Relaxed structures from a DFT study of the reaction GeH4(g) → GeH3* + H* (dissociative adsorption) at the two atoms of one dimer (bare Si and bare Si) on clean Si(001)-2×1, with one Ge atom in the nearest like top site that isn't bonded to the site

They can include metastable forms and reference structures, such as a clean host or a free molecule. Learned potentials proposed many of the starting structures, and made any amorphous part.

A slab (Ge2H36Si111), relaxed in r2SCAN+rVV10 with the first 64 atoms held:
149
Lattice="15.3748 0 0 0 15.3748 0 0 0 25" pbc="T T F"
H 1.922 0.789 6
H 5.766 0.789 6
H 9.609 0.789 6
H 13.453 0.789 6
H 1.922 3.055 6
H 5.766 3.055 6
H 9.609 3.055 6
H 13.453 3.055 6
H 1.922 4.633 6
H 5.766 4.633 6
H 9.609 4.633 6
H 13.453 4.633 6
H 1.922 6.899 6
H 5.766 6.899 6
H 9.609 6.899 6
H 13.453 6.899 6
H 1.922 8.476 6
H 5.766 8.476 6
H 9.609 8.476 6
H 13.453 8.476 6
H 1.922 10.742 6
H 5.766 10.742 6
H 9.609 10.742 6
H 13.453 10.742 6
H 1.922 12.32 6
H 5.766 12.32 6
H 9.609 12.32 6
H 13.453 12.32 6
H 1.922 14.586 6
H 5.766 14.586 6
H 9.609 14.586 6
H 13.453 14.586 6
Si 1.922 1.922 6.968
Si 5.766 1.922 6.968
Si 9.609 1.922 6.968
Si 13.453 1.922 6.968
Si 1.922 5.766 6.968
Si 5.766 5.766 6.968
Si 9.609 5.766 6.968
Si 13.453 5.766 6.968
Si 1.922 9.609 6.968
Si 5.766 9.609 6.968
Si 9.609 9.609 6.968
Si 13.453 9.609 6.968
Si 1.922 13.453 6.968
Si 5.766 13.453 6.968
Si 9.609 13.453 6.968
Si 13.453 13.453 6.968
Si 0 1.922 8.327
Si 3.844 1.922 8.327
Si 7.687 1.922 8.327
Si 11.531 1.922 8.327
Si 0 5.766 8.327
Si 3.844 5.766 8.327
Si 7.687 5.766 8.327
Si 11.531 5.766 8.327
Si 0 9.609 8.327
Si 3.844 9.609 8.327
Si 7.687 9.609 8.327
Si 11.531 9.609 8.327
Si 0 13.453 8.327
Si 3.844 13.453 8.327
Si 7.687 13.453 8.327
Si 11.531 13.453 8.327
Si 3.907 -0.001 9.68
Si 11.59 0.001 9.687
Si 15.356 0 9.687
Si 3.863 3.844 9.684
Si 7.624 3.844 9.678
Si 11.549 3.844 9.684
Si 15.311 3.844 9.68
Si 3.907 7.688 9.68
Si 7.674 7.689 9.684
Si 11.59 7.686 9.687
Si 15.356 7.687 9.687
Si 3.86 11.531 9.685
Si 7.625 11.531 9.682
Si 11.547 11.531 9.686
Si 15.309 11.531 9.683
Si 7.674 15.373 9.684
Si 1.953 0 10.941
Si 1.892 3.843 10.936
Si 9.578 3.844 10.934
Si 1.953 7.687 10.941
Si 1.889 11.531 10.94
Si 9.579 11.531 10.944
Si 9.636 0.006 10.951
Si 9.636 7.682 10.951
Si 13.48 0 11.146
Si 5.74 3.843 11.139
Si 13.428 3.843 11.139
Si 5.795 7.691 11.132
Si 13.48 7.687 11.146
Si 5.738 11.531 11.14
Si 13.424 11.531 11.145
Si 5.795 15.371 11.132
Si 1.927 1.925 12.266
Si 9.606 1.932 12.268
Si 1.927 5.762 12.266
Si 9.606 5.756 12.267
Si 1.924 9.609 12.269
Si 9.61 9.61 12.274
Si 1.924 13.453 12.268
Si 9.61 13.453 12.273
Si 5.78 1.914 12.535
Si 5.781 5.773 12.536
Si 5.772 9.608 12.546
Si 5.772 13.453 12.547
Si 13.451 1.925 12.551
Si 13.451 5.762 12.552
Si 13.452 9.61 12.556
Si 13.452 13.451 12.556
Si 3.756 1.807 13.788
Si 11.407 1.839 13.778
Si 0.111 2.028 13.801
Si 7.793 2.029 13.802
Si 0.111 5.657 13.801
Si 7.793 5.658 13.802
Si 11.406 5.849 13.778
Si 3.756 5.882 13.788
Si 3.745 9.502 13.799
Si 11.425 9.503 13.813
Si 0.108 9.717 13.806
Si 7.794 9.718 13.809
Si 0.109 13.342 13.807
Si 7.794 13.343 13.809
Si 3.744 13.56 13.799
Si 11.424 13.56 13.813
Si 8.678 0.004 14.516
Si 2.903 3.845 14.518
Si 0.997 7.688 14.533
Si 8.678 7.683 14.516
Si 2.866 11.531 14.538
Si 10.53 11.532 14.547
Si 0.997 15.372 14.533
Si 10.632 3.844 14.729
Si 10.899 0.022 15.24
Si 0.684 3.843 15.245
Si 10.899 7.667 15.24
Si 3.221 0.002 15.254
Si 3.222 7.686 15.255
Si 0.642 11.53 15.264
Si 8.305 11.531 15.269
Ge 8.236 3.843 15.423
H 13.336 2.562 16.352
H 11.207 3.844 16.385
H 13.336 5.126 16.352
Ge 12.754 3.844 16.903
H 12.575 3.844 18.412

A slab (Ge2H36Si111), relaxed in r2SCAN+rVV10 with the first 64 atoms held:
149
Lattice="15.3748 0 0 0 15.3748 0 0 0 25" pbc="T T F"
H 1.922 0.789 6
H 5.766 0.789 6
H 9.609 0.789 6
H 13.453 0.789 6
H 1.922 3.055 6
H 5.766 3.055 6
H 9.609 3.055 6
H 13.453 3.055 6
H 1.922 4.633 6
H 5.766 4.633 6
H 9.609 4.633 6
H 13.453 4.633 6
H 1.922 6.899 6
H 5.766 6.899 6
H 9.609 6.899 6
H 13.453 6.899 6
H 1.922 8.476 6
H 5.766 8.476 6
H 9.609 8.476 6
H 13.453 8.476 6
H 1.922 10.742 6
H 5.766 10.742 6
H 9.609 10.742 6
H 13.453 10.742 6
H 1.922 12.32 6
H 5.766 12.32 6
H 9.609 12.32 6
H 13.453 12.32 6
H 1.922 14.586 6
H 5.766 14.586 6
H 9.609 14.586 6
H 13.453 14.586 6
Si 1.922 1.922 6.968
Si 5.766 1.922 6.968
Si 9.609 1.922 6.968
Si 13.453 1.922 6.968
Si 1.922 5.766 6.968
Si 5.766 5.766 6.968
Si 9.609 5.766 6.968
Si 13.453 5.766 6.968
Si 1.922 9.609 6.968
Si 5.766 9.609 6.968
Si 9.609 9.609 6.968
Si 13.453 9.609 6.968
Si 1.922 13.453 6.968
Si 5.766 13.453 6.968
Si 9.609 13.453 6.968
Si 13.453 13.453 6.968
Si 0 1.922 8.327
Si 3.844 1.922 8.327
Si 7.687 1.922 8.327
Si 11.531 1.922 8.327
Si 0 5.766 8.327
Si 3.844 5.766 8.327
Si 7.687 5.766 8.327
Si 11.531 5.766 8.327
Si 0 9.609 8.327
Si 3.844 9.609 8.327
Si 7.687 9.609 8.327
Si 11.531 9.609 8.327
Si 0 13.453 8.327
Si 3.844 13.453 8.327
Si 7.687 13.453 8.327
Si 11.531 13.453 8.327
Si 3.908 -0.001 9.681
Si 7.672 0.001 9.688
Si 11.589 0.001 9.686
Si 15.358 0 9.684
Si 3.864 3.844 9.687
Si 7.625 3.845 9.684
Si 11.547 3.842 9.682
Si 15.313 3.844 9.68
Si 3.909 7.688 9.679
Si 7.674 7.686 9.687
Si 11.593 7.686 9.681
Si 15.359 7.688 9.683
Si 3.862 11.531 9.687
Si 7.624 11.53 9.684
Si 11.546 11.533 9.682
Si 15.31 11.531 9.682
Si 1.954 0 10.939
Si 1.892 3.845 10.941
Si 9.582 3.844 10.941
Si 1.954 7.688 10.937
Si 9.643 7.679 10.946
Si 1.89 11.531 10.941
Si 9.581 11.531 10.941
Si 9.637 0.008 10.955
Si 5.792 -0.001 11.141
Si 13.48 -0.001 11.139
Si 5.739 3.845 11.148
Si 13.424 3.842 11.133
Si 5.792 7.688 11.138
Si 13.481 7.69 11.136
Si 5.738 11.529 11.146
Si 13.422 11.533 11.137
Si 1.921 1.922 12.267
Si 9.6 1.934 12.283
Si 1.92 5.769 12.267
Si 9.608 5.754 12.272
Si 1.918 9.607 12.268
Si 9.612 9.609 12.26
Si 1.919 13.453 12.267
Si 9.604 13.452 12.272
Si 13.452 1.922 12.541
Si 13.444 5.764 12.535
Si 13.44 9.612 12.541
Si 13.448 13.452 12.549
Si 5.766 1.918 12.551
Si 5.772 5.774 12.553
Si 5.77 9.604 12.553
Si 5.765 13.452 12.553
Si 3.737 1.814 13.803
Si 11.431 1.832 13.803
Si 0.102 2.028 13.798
Si 7.782 2.026 13.817
Si 0.092 5.653 13.789
Si 7.81 5.678 13.787
Si 3.737 5.874 13.802
Si 11.432 5.877 13.803
Si 3.736 9.502 13.803
Si 11.419 9.489 13.802
Si 0.091 9.722 13.792
Si 7.817 9.698 13.778
Si 0.101 13.346 13.801
Si 7.789 13.338 13.811
Si 3.735 13.563 13.804
Si 11.42 13.555 13.803
Si 0.985 0 14.536
Si 2.849 3.844 14.532
Si 0.951 7.687 14.522
Si 2.849 11.533 14.533
Si 10.54 11.519 14.53
Si 8.674 15.372 14.527
Si 10.563 3.858 14.551
Si 8.627 7.686 14.689
Si 10.897 0.006 15.246
Si 3.17 7.688 15.25
Si 8.315 11.509 15.246
Si 3.209 0.002 15.263
Si 0.624 3.845 15.253
Si 10.951 7.684 15.305
Si 0.625 11.529 15.256
Ge 8.271 3.861 15.389
H 5.925 6.426 16.403
H 8.052 7.695 16.38
H 5.935 8.981 16.417
Ge 6.537 7.698 16.947
H 6.739 7.688 18.453
